Relaxed structures from a DFT study of Zn on Y's site in YAl3N4 (Cm)

They can include metastable forms and reference structures, such as a clean host or a free molecule. Learned potentials proposed many of the starting structures, and made any amorphous part.

A periodic cell (Al54N72Y17Zn, charge +2, atomic moments summing to 0.8 μB), relaxed in r2SCAN:
144
Lattice="-6.4205 -3.2708 -10.0826 -5.9223 -11.4476 0.0128 -11.8446 6.5415 0.0256" pbc="T T T"
Y -12.307 -11.828 -9.93
Y -18.22 0.38 -9.91
N -12.189 -10.03 -8.818
N -12.199 -6.622 -8.767
N -18.131 -4.831 -8.763
N -12.247 -3.29 -8.782
N -18.125 -1.419 -8.8
N -18.064 -8.153 -8.749
N -12.21 -0.005 -8.745
N -15.44 -9.835 -8.621
N -21.176 -8.173 -8.584
N -9.543 -8.208 -8.64
N -15.45 -6.526 -8.632
N -21.423 -4.991 -8.615
N -9.546 -4.891 -8.637
N -6.254 -3.994 -8.647
N -15.482 -3.223 -8.629
N -6.256 -2.549 -8.648
N -9.544 -1.674 -8.641
N -15.513 0.097 -8.632
Al -10.5 -9.874 -8.027
Al -16.38 -8.171 -8.001
Al -10.512 -6.58 -8.01
Al -16.426 -4.876 -8.007
Al -10.572 -3.282 -8.01
Al -16.431 -1.571 -8.012
Al -10.506 0.001 -8.003
Al -22.138 -6.682 -7.935
Al -16.217 1.786 -7.939
Al -13.675 -9.885 -7.694
Al -13.692 -6.574 -7.665
Al -19.609 -1.573 -7.681
Al -19.472 -8.164 -7.579
Al -19.575 -4.883 -7.621
Al -7.897 -4.753 -7.594
Al -13.707 -3.273 -7.644
Al -7.894 -1.799 -7.596
Al -13.67 0.019 -7.616
N -13.5 -11.577 -6.779
N -7.582 -6.421 -6.788
N -13.545 -8.25 -6.695
N -13.578 -4.939 -6.666
N -19.48 -3.205 -6.68
N -13.588 -1.624 -6.656
N -19.475 -6.509 -6.619
N -13.554 1.641 -6.613
N -7.747 -3.276 -6.478
N -11.058 -9.847 -6.17
N -11.126 -3.28 -6.162
N -5.122 -1.689 -6.206
N -16.995 -1.6 -6.155
N -16.96 1.689 -6.169
N -16.986 -8.168 -6.122
N -11.032 -6.563 -6.133
N -16.99 -4.88 -6.134
N -11.035 -0.007 -6.124
Al -11.921 -11.485 -5.678
Al -17.844 0.039 -5.654
Al -11.94 -8.203 -5.641
Al -17.856 -6.52 -5.592
Al -11.969 -4.938 -5.634
Al -6.061 -3.271 -5.567
Al -17.871 -3.241 -5.629
Al -11.971 -1.628 -5.624
Al -11.927 1.632 -5.584
Y -9.129 -9.798 -5.066
Y -15.043 -8.161 -5.055
Y -9.064 -6.544 -5.083
Y -9.066 0.016 -5.088
Y -15.066 -4.905 -5.031
Y -15.078 -1.648 -5.029
Y -15.036 1.631 -4.971
Y -15.042 4.884 -5.005
Y -9.289 -3.273 -4.935
N -9 -11.438 -3.717
N -8.966 -8.169 -3.699
N -14.948 -6.541 -3.666
N -8.992 -4.958 -3.686
N -14.942 -3.278 -3.659
N -9.004 -1.579 -3.695
N -14.932 -0.034 -3.658
N -9.029 1.652 -3.713
N -12.255 -8.183 -3.597
N -18.169 -6.527 -3.558
N -6.313 -6.529 -3.617
N -12.252 -4.92 -3.584
N -18.165 -3.267 -3.575
N -6.31 -3.263 -3.574
N -12.255 -1.647 -3.584
N -6.335 -0.002 -3.635
N -12.26 1.631 -3.561
N -14.882 3.272 -3.63
Al -13.223 -6.542 -2.952
Al -19.137 -4.896 -2.972
Al -7.284 -4.912 -2.954
Al -7.299 -1.623 -2.963
Al -7.312 1.648 -2.98
Al -7.257 -8.174 -2.938
Al -13.215 -3.282 -2.946
Al -13.214 -0.02 -2.934
Al -13.171 3.272 -2.89
Al -10.473 -8.178 -2.611
Al -16.428 -6.543 -2.565
Al -10.476 -4.946 -2.573
Al -16.426 -3.264 -2.563
Al -4.55 -3.264 -2.582
Al -10.489 -1.612 -2.58
Al -4.567 0.006 -2.626
Al -10.503 1.643 -2.576
Al -16.411 -0.008 -2.542
N -10.334 -9.816 -1.618
N -10.331 -6.578 -1.586
N -4.407 -4.89 -1.607
N -10.35 -3.28 -1.63
N -4.409 -1.615 -1.616
N -10.369 0.006 -1.599
N -16.305 -4.903 -1.521
N -16.362 -1.644 -1.51
N -10.448 3.282 -1.533
N -13.789 -6.537 -1.087
N -7.837 -4.918 -1.088
N -13.785 -3.274 -1.08
N -7.858 -1.628 -1.099
N -13.786 -0.012 -1.065
N -1.898 0.002 -1.118
N -7.88 1.657 -1.107
N -7.753 -8.208 -1.036
N -13.678 3.297 -0.994
Al -8.734 -9.82 -0.588
Al -8.704 -6.573 -0.567
Al -8.735 -3.281 -0.59
Al -14.672 -1.642 -0.571
Al -2.809 -1.624 -0.588
Al -8.751 0.006 -0.584
Al -14.634 1.654 -0.553
Al -8.764 3.289 -0.596
Zn -17.874 -4.907 -0.485
Al -14.655 -4.902 -0.541
Y -11.85 -6.53 0.005
Y -5.907 -5.035 -0.01
Y -11.84 -3.229 -0.003
Y -5.933 -1.69 -0.018
Y -11.849 0.13 0.005
Y -5.94 1.634 -0.034

A periodic cell (Al27N36Y8Zn, charge +2, net moment 1 μB), relaxed in HSE06:
72
Lattice="0 -9.8123 0 9.1326 0 5.0285 -8.6343 -4.9061 5.0669" pbc="T T T"
Y 0.042 -6.803 0.163
Y 0.043 -3.002 0.161
N 0.137 -4.903 1.137
N 0.15 -9.096 1.438
N 0.15 -0.715 1.44
Al 1.814 -4.903 2.017
Al 2.023 -8.321 2.116
Al 2.022 -1.486 2.117
Al -1.331 -4.907 2.303
Al -1.466 -11.292 2.482
Al -1.468 -8.335 2.482
N -1.119 -6.614 3.216
N -1.119 -3.2 3.219
N 4.756 -4.908 3.402
N 4.718 -8.205 3.466
N 4.718 -1.613 3.466
N -1.338 -9.813 3.619
N 1.296 -11.395 3.889
N 1.297 -8.224 3.888
N 1.298 -4.904 3.873
N -4.711 -9.809 4.009
N -4.605 -6.543 3.972
N -4.606 -3.263 3.97
Al 0.444 -6.556 4.367
Al 0.444 -3.252 4.369
Al -5.564 -11.476 4.471
Al 0.358 -9.81 4.537
Al 6.339 -8.19 4.467
Al -5.564 -8.144 4.471
Al -5.5 -4.904 4.503
Al 6.404 -4.903 4.465
Al 6.339 -1.618 4.467
Y -2.608 -6.566 4.961
Y 3.232 -4.905 5.012
Y -2.61 -3.249 4.961
Y 3.202 -11.424 5.076
Y 3.203 -8.202 5.075
Y -2.834 -9.814 5.206
N -2.531 -4.908 6.289
N -2.555 -11.528 6.428
N -2.556 -8.1 6.428
N 0.116 -6.542 6.436
N 3.333 -6.535 6.386
N 0.119 -3.268 6.437
N 3.333 -3.278 6.386
N -5.922 -11.512 6.505
N 0.085 -9.81 6.541
N 3.273 -9.813 6.455
N 5.996 -8.212 6.503
N -5.922 -8.106 6.507
N -5.641 -4.904 6.535
N 6.011 -4.905 6.479
N 5.998 -1.597 6.502
Al -0.84 -4.905 7.044
Al 5.043 -6.531 7.121
Al 5.044 -3.278 7.121
Al -0.833 -11.469 7.174
Al 4.981 -9.811 7.173
Al -0.834 -8.153 7.174
Al -4.015 -11.496 7.547
Al -4.016 -8.133 7.547
Al 1.847 -6.54 7.491
Al -3.932 -4.909 7.493
Al 1.847 -3.279 7.491
Al 1.796 -9.815 7.594
N 1.981 -4.91 8.527
N 1.895 -11.493 8.558
N 1.895 -8.139 8.558
N -1.397 -4.903 8.949
N -1.335 -11.48 9.077
N -1.335 -8.138 9.077
Zn 0.401 -4.902 9.558

A periodic cell (Al27N36Y8Zn, charge +1), relaxed in HSE06:
72
Lattice="0 -9.8123 0 9.1326 0 5.0285 -8.6343 -4.9061 5.0669" pbc="T T T"
Y 0.044 -6.812 0.149
Y 0.044 -2.993 0.147
N 0.137 -4.903 1.145
N 0.142 -8.994 1.378
N 0.142 -0.816 1.378
Al 1.803 -4.904 2.025
Al 1.921 -8.347 2.118
Al 1.922 -1.463 2.119
Al -1.314 -4.906 2.314
Al -1.397 -11.279 2.463
Al -1.398 -8.346 2.463
N -1.111 -6.611 3.235
N -1.111 -3.202 3.237
N 4.75 -4.908 3.401
N 4.731 -8.204 3.467
N 4.731 -1.613 3.467
N -1.313 -9.813 3.626
N 1.306 -11.402 3.941
N 1.307 -8.22 3.94
N 1.301 -4.905 3.893
N -4.703 -9.81 4.019
N -4.606 -6.544 3.979
N -4.608 -3.264 3.978
Al 0.447 -6.56 4.391
Al 0.446 -3.249 4.393
Al -5.563 -11.476 4.486
Al 6.354 -8.201 4.464
Al -5.563 -8.145 4.487
Al -5.52 -4.905 4.513
Al 6.402 -4.905 4.463
Al 6.353 -1.609 4.464
Al 0.37 -9.811 4.554
Y -2.609 -6.566 4.961
Y 3.236 -4.906 5.019
Y -2.61 -3.25 4.961
Y 3.223 -11.423 5.077
Y 3.222 -8.201 5.077
Y -2.818 -9.815 5.195
N -2.539 -4.908 6.289
N -2.564 -11.525 6.427
N -2.565 -8.104 6.427
N 0.109 -6.542 6.45
N 3.341 -6.535 6.389
N 3.341 -3.277 6.389
N -5.935 -11.519 6.518
N 3.288 -9.812 6.46
N 6.011 -8.212 6.513
N -5.934 -8.101 6.52
N 6.016 -4.904 6.486
N 0.111 -3.271 6.452
N 6.013 -1.598 6.511
N 0.082 -9.812 6.557
N -5.668 -4.905 6.551
Al 5.053 -6.538 7.126
Al -0.848 -4.906 7.07
Al 5.053 -3.272 7.126
Al -0.841 -11.471 7.178
Al 5.001 -9.811 7.177
Al -0.842 -8.154 7.178
Al -4.038 -11.502 7.54
Al -4.038 -8.127 7.54
Al 1.852 -6.531 7.498
Al -3.952 -4.909 7.492
Al 1.851 -3.287 7.499
Al 1.806 -9.814 7.593
N 1.978 -4.909 8.514
N 1.908 -11.49 8.552
N 1.908 -8.139 8.552
N -1.4 -4.905 8.943
N -1.339 -11.478 9.073
N -1.339 -8.144 9.073
Zn 0.408 -4.904 9.628

A periodic cell (Al27N36Y8Zn, charge -1), relaxed in HSE06:
72
Lattice="0 -9.8123 0 9.1326 0 5.0285 -8.6343 -4.9061 5.0669" pbc="T T T"
N 0.142 -8.303 1.267
N 0.145 -4.907 1.28
N 0.143 -1.506 1.266
Al 1.822 -8.239 2.042
Al 1.822 -1.57 2.043
Al 1.838 -4.905 2.055
Al -1.305 -8.226 2.405
Al -1.317 -4.906 2.413
Al -1.305 -1.587 2.401
N -1.201 -6.556 3.4
N 4.713 -4.906 3.426
N -1.2 -3.255 3.399
N -1.221 -9.814 3.465
N 4.743 -8.181 3.452
N 4.743 -1.633 3.452
N 1.294 -8.18 3.939
N 1.288 -4.905 3.936
N 1.295 -1.629 3.941
N -4.635 -9.81 3.963
N -4.64 -6.528 3.983
N -4.638 -3.277 3.983
Al 0.4 -6.546 4.449
Al 0.401 -3.262 4.448
Al -5.527 -11.449 4.48
Al 0.4 -9.811 4.464
Al -5.526 -8.171 4.479
Al 6.372 -8.204 4.472
Al -5.589 -4.903 4.528
Al 6.34 -4.906 4.45
Al 6.373 -1.606 4.472
Y 3.222 -8.171 5.039
Y -2.688 -6.53 5.039
Y 3.212 -4.908 5.038
Y -2.685 -3.284 5.038
Y 3.224 -1.638 5.04
Y -8.612 -11.531 5.058
Y -2.714 -9.813 5.056
Y -8.616 -8.092 5.056
N -2.568 -11.462 6.385
N 3.346 -9.811 6.368
N -2.568 -8.165 6.385
N 3.333 -6.526 6.397
N -2.532 -4.907 6.408
N 3.333 -3.286 6.398
N -5.829 -11.461 6.522
N 0.098 -9.812 6.508
N -5.83 -8.161 6.52
N 6.014 -8.173 6.506
N 0.104 -6.545 6.502
N 6.016 -4.904 6.496
N 0.107 -3.266 6.502
N 6.014 -1.634 6.505
N -5.75 -4.905 6.559
Al -0.86 -11.452 7.141
Al 5.055 -9.809 7.117
Al -0.859 -8.172 7.141
Al 5.049 -6.535 7.132
Al 5.049 -3.274 7.134
Al -0.825 -4.906 7.19
Al -4.04 -11.463 7.511
Al 1.873 -9.812 7.5
Al -4.042 -8.163 7.511
Al 1.855 -6.515 7.536
Al -4.018 -4.907 7.523
Al 1.854 -3.297 7.537
N 2.004 -11.445 8.473
N 2.004 -8.178 8.474
N 1.904 -4.906 8.574
N -1.416 -11.447 9.009
N -1.418 -8.175 9.008
N -1.339 -4.905 9.048
Zn 0.455 -4.905 10.063

A periodic cell (Al27N36Y8Zn, net moment 1 μB), relaxed in HSE06:
72
Lattice="0 -9.8123 0 9.1326 0 5.0285 -8.6343 -4.9061 5.0669" pbc="T T T"
Y 0.027 -6.667 0.017
Y 0.028 -3.145 0.017
N 0.144 -4.907 1.237
N 0.145 -8.458 1.296
N 0.146 -1.354 1.296
Al 1.831 -4.905 2.05
Al 1.874 -8.264 2.079
Al 1.873 -1.545 2.079
Al -1.355 -11.367 2.43
Al -1.356 -8.258 2.431
Al -1.319 -4.907 2.382
N -1.173 -6.57 3.347
N -1.172 -3.242 3.347
N 4.725 -4.907 3.415
N -1.247 -9.812 3.504
N 4.737 -8.188 3.454
N 4.736 -1.627 3.452
N 1.301 -8.192 3.939
N 1.294 -4.904 3.922
N 1.301 -1.617 3.94
N -4.651 -9.809 3.978
N -4.63 -6.531 3.982
N -4.631 -3.276 3.981
Al 0.416 -6.548 4.434
Al 0.417 -3.26 4.434
Al -5.533 -11.455 4.475
Al 0.392 -9.811 4.491
Al -5.533 -8.165 4.475
Al 6.363 -8.201 4.462
Al -5.571 -4.905 4.519
Al 6.357 -4.904 4.45
Al 6.363 -1.609 4.462
Y -2.66 -6.538 5.017
Y 3.224 -4.905 5.029
Y -2.66 -3.276 5.016
Y -2.739 -9.815 5.095
Y 3.224 -8.173 5.055
Y 3.225 -1.638 5.054
N -2.569 -11.481 6.394
N 3.332 -9.812 6.39
N -2.568 -8.148 6.394
N 3.334 -6.524 6.397
N -2.535 -4.907 6.374
N 3.334 -3.287 6.397
N -5.862 -11.477 6.518
N 0.093 -9.811 6.514
N 6.013 -8.183 6.503
N -5.862 -8.146 6.519
N 0.107 -6.541 6.483
N 6.018 -4.904 6.49
N 0.108 -3.27 6.484
N 6.013 -1.625 6.502
N -5.734 -4.905 6.555
Al -0.853 -11.458 7.142
Al 5.038 -9.81 7.132
Al -0.853 -8.166 7.142
Al 5.049 -6.532 7.13
Al 5.048 -3.276 7.13
Al -0.832 -4.905 7.152
Al -4.041 -11.473 7.516
Al 1.853 -9.813 7.515
Al -4.041 -8.154 7.516
Al 1.85 -6.518 7.519
Al -4.001 -4.907 7.51
Al 1.849 -3.296 7.519
N 1.974 -11.455 8.491
N 1.974 -8.172 8.49
N 1.912 -4.907 8.564
N -1.39 -11.453 9.02
N -1.39 -8.168 9.02
N -1.35 -4.904 9.018
Zn 0.439 -4.906 9.941

A periodic cell (Al27N36Y8Zn, charge +3, net moment 2 μB), relaxed in HSE06:
72
Lattice="0 -9.8123 0 9.1326 0 5.0285 -8.6343 -4.9061 5.0669" pbc="T T T"
Y 0.024 -2.908 0.155
N 0.166 -4.736 1.239
N 0.184 -8.242 1.299
Al 1.863 -4.895 2.04
Al 1.891 -8.193 2.078
Al -1.727 -11.308 2.377
Al -1.321 -8.19 2.404
Al -1.329 -4.869 2.354
Al 2.599 -1.625 2.359
N -1.186 -3.1 3.21
N -1.224 -9.833 3.377
N -1.203 -6.507 3.38
N 4.767 -4.97 3.449
N 4.533 -1.688 3.41
N 4.819 -8.211 3.513
N 1.403 -1.603 3.822
N 1.293 -8.192 3.909
N 1.277 -4.886 3.886
N -4.62 -9.823 4.02
N -4.62 -6.57 4.008
N -4.584 -3.328 4.034
N 7.249 -3.3 4.013
Al 0.458 -3.205 4.248
Al 0.42 -9.83 4.381
Al 0.424 -6.556 4.364
Al -5.488 -11.482 4.504
Al -5.52 -8.202 4.515
Al 6.37 -4.958 4.491
Al -5.476 -4.946 4.528
N 7.188 -10.022 4.558
Al 6.318 -8.084 4.639
Al 6.125 -1.887 4.553
Y 3.196 -8.178 5.031
Y 3.199 -4.964 5.012
Y -2.588 -3.326 5.011
Zn -8.146 -14.399 5.06
Y -8.566 -11.395 5.078
Y -2.661 -9.836 5.07
Y -2.669 -6.569 5.061
Y 3.173 -11.469 5.268
N 7.966 -0.767 5.428
N -2.547 -11.527 6.362
N 3.269 -9.731 6.448
N -2.505 -8.19 6.413
N 3.352 -6.565 6.411
N 3.306 -3.41 6.431
N 0.171 -3.26 6.428
N -5.812 -11.462 6.537
N 0.097 -9.85 6.501
N -5.747 -8.19 6.531
N 0.196 -6.597 6.467
N -2.383 -4.939 6.493
N 6.021 -4.934 6.505
N 5.72 -1.705 6.51
N 6.007 -8.177 6.56
N -5.652 -4.886 6.554
Al -0.595 -4.937 6.815
Al -0.844 -11.486 7.141
Al 4.942 -9.755 7.19
Al -0.808 -8.212 7.168
Al 5.051 -6.548 7.165
Al 4.978 -3.385 7.19
Al -3.994 -11.499 7.515
Al -3.967 -8.303 7.503
Al 1.901 -6.595 7.538
Al -3.893 -4.852 7.546
Al 1.862 -3.315 7.542
Al 1.81 -9.798 7.564
N 2.024 -11.484 8.48
N 1.912 -8.186 8.611
N 1.963 -4.971 8.566
N -1.364 -11.499 9.039

A periodic cell (Al27N36Y8Zn, charge +3, net moment 2 μB), relaxed in DD-RSH-CAM:
72
Lattice="0 -9.8123 0 9.1326 0 5.0285 -8.6343 -4.9061 5.0669" pbc="T T T"
Y 0.019 -2.939 0.13
N 0.166 -4.736 1.246
N 0.185 -8.232 1.298
Al 1.866 -4.888 2.037
Al 1.888 -8.183 2.071
Al -1.734 -11.306 2.386
Al -1.314 -8.191 2.402
Al -1.329 -4.869 2.358
Al 2.606 -1.619 2.358
N -1.184 -3.099 3.212
N -1.224 -9.83 3.38
N -1.201 -6.508 3.384
N 4.54 -1.686 3.411
N 4.826 -8.217 3.517
N 4.77 -4.972 3.451
N 1.405 -1.6 3.815
N 1.296 -8.186 3.902
N 1.278 -4.884 3.88
N -4.621 -9.822 4.023
N -4.619 -6.569 4.005
N -4.585 -3.324 4.028
N 7.24 -3.304 4.011
Al 0.462 -3.202 4.233
Al 0.425 -9.823 4.367
Al 0.424 -6.554 4.355
Al -5.491 -11.481 4.502
Al -5.521 -8.2 4.513
Al 6.367 -4.962 4.492
Al -5.473 -4.944 4.517
N 7.186 -10.039 4.596
Al 6.316 -8.081 4.65
Al 6.119 -1.897 4.563
Y 3.196 -8.182 5.032
Y 3.2 -4.957 5.012
Y -2.597 -3.329 5.011
Zn -8.158 -14.408 5.061
Y -8.567 -11.392 5.076
Y -2.663 -9.834 5.076
Y -2.671 -6.563 5.063
Y 3.173 -11.468 5.265
N 7.957 -0.789 5.45
N -2.547 -11.528 6.362
N 3.268 -9.733 6.446
N -2.508 -8.189 6.412
N 3.353 -6.565 6.406
N 3.304 -3.406 6.427
N 0.171 -3.26 6.433
N -5.806 -11.456 6.542
N 0.097 -9.85 6.508
N -5.74 -8.182 6.534
N 0.198 -6.594 6.47
N -5.654 -4.886 6.548
N -2.381 -4.937 6.493
N 6.021 -4.933 6.51
N 5.716 -1.707 6.522
N 6.005 -8.177 6.565
Al -0.592 -4.936 6.79
Al -0.848 -11.486 7.14
Al 4.933 -9.753 7.194
Al -0.814 -8.214 7.162
Al 5.047 -6.548 7.162
Al 4.972 -3.384 7.186
Al -3.986 -11.5 7.52
Al -3.962 -8.303 7.509
Al 1.909 -6.591 7.538
Al -3.891 -4.852 7.544
Al 1.868 -3.317 7.543
Al 1.814 -9.802 7.563
N 2.026 -11.487 8.482
N 1.918 -8.185 8.605
N 1.97 -4.969 8.566
N -1.369 -11.502 9.042

A periodic cell (Al27N36Y8Zn, charge +2, net moment 1 μB), relaxed in DD-RSH-CAM:
72
Lattice="0 -9.8123 0 9.1326 0 5.0285 -8.6343 -4.9061 5.0669" pbc="T T T"
Y 0.044 -6.796 0.161
Y 0.044 -3.009 0.16
N 0.131 -4.904 1.136
N 0.145 -9.108 1.438
N 0.145 -0.703 1.439
Al 1.805 -4.904 2.017
Al 2.019 -8.323 2.115
Al 2.017 -1.485 2.116
Al -1.33 -4.904 2.306
Al -1.466 -11.284 2.482
Al -1.467 -8.339 2.481
N -1.12 -6.616 3.218
N -1.12 -3.194 3.221
N 4.763 -4.906 3.41
N 4.722 -8.203 3.468
N 4.722 -1.609 3.467
N -1.339 -9.811 3.624
N 1.297 -8.225 3.888
N 1.294 -4.905 3.872
N 1.297 -1.586 3.89
N -4.71 -9.81 4.01
N -4.607 -6.545 3.971
N -4.609 -3.263 3.97
Al 0.44 -6.56 4.361
Al 0.44 -3.25 4.363
Al -5.567 -11.475 4.469
Al 0.358 -9.811 4.532
Al 6.343 -8.194 4.461
Al -5.566 -8.147 4.47
Al -5.502 -4.905 4.493
Al 6.408 -4.905 4.469
Al 6.343 -1.616 4.462
Y -2.615 -6.567 4.963
Y 3.226 -4.906 5.008
Y -2.617 -3.249 4.963
Y 3.205 -11.425 5.076
Y 3.205 -8.201 5.076
Y -2.835 -9.814 5.204
N -2.532 -4.908 6.287
N -2.552 -11.525 6.429
N -2.553 -8.103 6.428
N 0.115 -6.542 6.442
N 3.336 -6.533 6.381
N 0.117 -3.271 6.444
N 3.337 -3.28 6.382
N -5.934 -11.514 6.503
N 5.998 -11.407 6.506
N 0.088 -9.812 6.544
N 3.274 -9.813 6.454
N 5.997 -8.215 6.507
N -5.934 -8.106 6.504
N -5.643 -4.905 6.538
N 6.012 -4.905 6.486
Al -0.846 -4.906 7.044
Al 5.041 -6.532 7.122
Al 5.041 -3.278 7.122
Al -0.833 -11.47 7.173
Al 4.976 -9.811 7.175
Al -0.834 -8.154 7.173
Al 1.855 -6.537 7.488
Al -3.931 -4.906 7.493
Al 1.855 -3.276 7.489
Al -3.998 -11.493 7.558
Al 1.8 -9.813 7.591
Al -3.999 -8.131 7.557
N 1.986 -4.907 8.52
N 1.896 -11.491 8.557
N 1.897 -8.135 8.557
N -1.399 -4.905 8.947
N -1.334 -11.484 9.079
N -1.333 -8.138 9.079
Zn 0.403 -4.903 9.553

A periodic cell (Al27N36Y8Zn, charge +1), relaxed in DD-RSH-CAM:
72
Lattice="0 -9.8123 0 9.1326 0 5.0285 -8.6343 -4.9061 5.0669" pbc="T T T"
Y 0.044 -6.804 0.143
Y 0.045 -3.003 0.141
N 0.134 -4.904 1.152
N 0.143 -8.993 1.388
N 0.143 -0.818 1.388
Al 1.799 -4.904 2.027
Al 1.92 -8.351 2.12
Al 1.92 -1.459 2.12
Al -1.315 -4.907 2.319
Al -1.395 -11.277 2.465
Al -1.396 -8.348 2.465
N -1.114 -6.611 3.242
N -1.114 -3.201 3.242
N 4.749 -4.908 3.407
N 4.736 -8.202 3.467
N 4.735 -1.615 3.466
N -1.31 -9.812 3.626
N 1.307 -11.404 3.942
N 1.308 -8.218 3.941
N 1.297 -4.904 3.893
N -4.702 -9.81 4.017
N -4.609 -6.544 3.978
N -4.611 -3.264 3.977
Al 0.443 -6.561 4.389
Al 0.443 -3.248 4.389
Al -5.563 -11.475 4.482
Al 0.371 -9.811 4.549
Al 6.356 -8.202 4.46
Al -5.563 -8.146 4.483
Al -5.523 -4.905 4.509
Al 6.399 -4.905 4.463
Al 6.355 -1.608 4.459
Y -2.615 -6.566 4.965
Y 3.232 -4.906 5.02
Y -2.617 -3.249 4.965
Y 3.224 -11.422 5.075
Y 3.224 -8.202 5.075
Y -2.817 -9.815 5.191
N -2.54 -4.908 6.29
N -2.564 -11.521 6.425
N -2.565 -8.108 6.425
N 3.342 -6.537 6.385
N 3.341 -3.275 6.386
N -5.938 -11.519 6.519
N 6.013 -11.411 6.515
N 3.29 -9.812 6.455
N 6.012 -8.212 6.517
N -5.937 -8.102 6.52
N 0.108 -6.542 6.454
N 6.015 -4.904 6.491
N 0.11 -3.27 6.456
N 0.083 -9.811 6.557
N -5.667 -4.905 6.557
Al 5.049 -6.538 7.126
Al -0.852 -4.906 7.068
Al 5.048 -3.271 7.126
Al -0.843 -11.469 7.174
Al 4.999 -9.811 7.174
Al -0.844 -8.155 7.174
Al -4.029 -11.5 7.543
Al -4.029 -8.129 7.543
Al 1.858 -6.531 7.497
Al -3.95 -4.909 7.494
Al 1.857 -3.287 7.498
Al 1.812 -9.815 7.586
N 1.912 -8.141 8.55
N 1.984 -4.909 8.506
N 1.912 -11.489 8.55
N -1.404 -4.905 8.937
N -1.34 -11.476 9.071
N -1.34 -8.145 9.07
Zn 0.411 -4.904 9.637

A periodic cell (Al27N36Y8Zn, charge -1), relaxed in DD-RSH-CAM:
72
Lattice="0 -9.8123 0 9.1326 0 5.0285 -8.6343 -4.9061 5.0669" pbc="T T T"
N 0.14 -8.29 1.273
N 0.142 -4.907 1.286
N 0.14 -1.52 1.272
Al 1.816 -8.231 2.046
Al 1.816 -1.579 2.045
Al 1.834 -4.905 2.059
Al -1.303 -8.222 2.408
Al -1.313 -4.907 2.423
Al -1.303 -1.59 2.407
N -1.198 -6.555 3.41
N 4.716 -4.907 3.425
N -1.197 -3.256 3.409
N 4.74 -1.63 3.449
N -1.217 -9.812 3.462
N 4.741 -8.184 3.45
N 1.296 -8.183 3.943
N 1.292 -4.904 3.941
N 1.296 -1.626 3.944
N -4.636 -9.809 3.964
N -4.639 -6.527 3.983
N -4.638 -3.28 3.982
Al 0.404 -6.547 4.447
Al 6.337 -4.904 4.447
Al 0.405 -3.262 4.447
Al -5.524 -11.451 4.474
Al 0.397 -9.811 4.463
Al -5.526 -8.169 4.474
Al 6.37 -8.201 4.464
Al -5.591 -4.904 4.525
Al 6.369 -1.608 4.463
Y 3.222 -8.158 5.039
Y -2.689 -6.531 5.039
Y 3.216 -4.904 5.035
Y -2.687 -3.282 5.038
Y 3.223 -1.655 5.039
Y -8.616 -11.524 5.058
Y -2.714 -9.814 5.051
Y -8.616 -8.099 5.058
N -2.57 -11.459 6.383
N 3.349 -9.812 6.362
N -2.57 -8.168 6.382
N 3.338 -6.524 6.397
N -2.539 -4.907 6.4
N 3.338 -3.288 6.398
N -5.829 -11.456 6.52
N 0.097 -9.811 6.513
N -5.828 -8.166 6.521
N 6.013 -8.177 6.506
N 0.105 -6.544 6.507
N 6.019 -4.904 6.502
N 0.104 -3.267 6.508
N 6.014 -1.631 6.504
N -5.765 -4.905 6.563
Al -0.865 -11.452 7.138
Al 5.053 -9.81 7.12
Al -0.865 -8.17 7.138
Al 5.051 -6.536 7.135
Al 5.05 -3.273 7.135
Al -0.835 -4.906 7.186
Al -4.036 -11.464 7.512
Al 1.882 -9.813 7.497
Al -4.036 -8.163 7.513
Al 1.863 -6.516 7.535
Al -4.021 -4.907 7.515
Al 1.861 -3.296 7.535
N 2.007 -11.444 8.474
N 2.007 -8.181 8.473
N 1.912 -4.906 8.566
N -1.417 -11.444 9.006
N -1.416 -8.176 9.006
N -1.35 -4.905 9.042
Zn 0.456 -4.905 10.067

A periodic cell (Al27N36Y8Zn, net moment 1 μB), relaxed in DD-RSH-CAM:
72
Lattice="0 -9.8123 0 9.1326 0 5.0285 -8.6343 -4.9061 5.0669" pbc="T T T"
Y 0.028 -6.677 0.025
Y 0.028 -3.136 0.025
N 0.139 -4.907 1.237
N 0.145 -8.451 1.305
N 0.146 -1.361 1.303
Al 1.826 -4.905 2.049
Al 1.875 -8.264 2.079
Al 1.873 -1.545 2.078
Al -1.353 -11.369 2.434
Al -1.355 -8.256 2.436
Al -1.318 -4.906 2.387
N -1.175 -6.569 3.356
N 4.727 -4.907 3.419
N -1.174 -3.243 3.356
N -1.246 -9.812 3.505
N 4.74 -8.187 3.453
N 4.74 -1.627 3.452
N 1.306 -8.193 3.939
N 1.293 -4.905 3.921
N 1.306 -1.616 3.94
N -4.657 -9.81 3.978
N -4.634 -6.532 3.981
N -4.634 -3.275 3.98
Al 0.418 -6.551 4.428
Al 6.355 -4.904 4.448
Al 0.418 -3.259 4.428
Al -5.537 -11.457 4.472
Al 0.393 -9.811 4.483
Al -5.537 -8.164 4.473
Al 6.364 -8.201 4.458
Al -5.573 -4.904 4.517
Al 6.365 -1.608 4.458
Y -2.668 -6.538 5.016
Y 3.22 -4.906 5.028
Y -2.669 -3.276 5.015
Y -2.745 -9.813 5.091
Y 3.226 -8.171 5.052
Y 3.227 -1.64 5.051
N -2.57 -11.478 6.392
N 3.333 -9.812 6.389
N -2.569 -8.149 6.392
N 3.336 -6.526 6.395
N -2.537 -4.907 6.37
N 3.336 -3.286 6.395
N -5.861 -11.474 6.521
N 0.092 -9.811 6.513
N 6.013 -8.185 6.508
N -5.861 -8.148 6.521
N 0.105 -6.543 6.484
N 6.017 -4.904 6.495
N 0.105 -3.268 6.486
N 6.013 -1.623 6.507
N -5.734 -4.905 6.562
Al -0.858 -11.456 7.141
Al 5.035 -9.81 7.135
Al -0.858 -8.167 7.141
Al 5.047 -6.533 7.133
Al -0.837 -4.905 7.148
Al 5.047 -3.276 7.132
Al -4.033 -11.472 7.519
Al 1.858 -9.813 7.512
Al -4.033 -8.155 7.519
Al 1.855 -6.519 7.517
Al -3.995 -4.907 7.509
Al 1.854 -3.294 7.517
N 1.972 -11.453 8.492
N 1.972 -8.173 8.492
N 1.925 -4.907 8.551
N -1.386 -11.451 9.021
N -1.386 -8.169 9.021
N -1.359 -4.904 9.01
Zn 0.441 -4.906 9.927
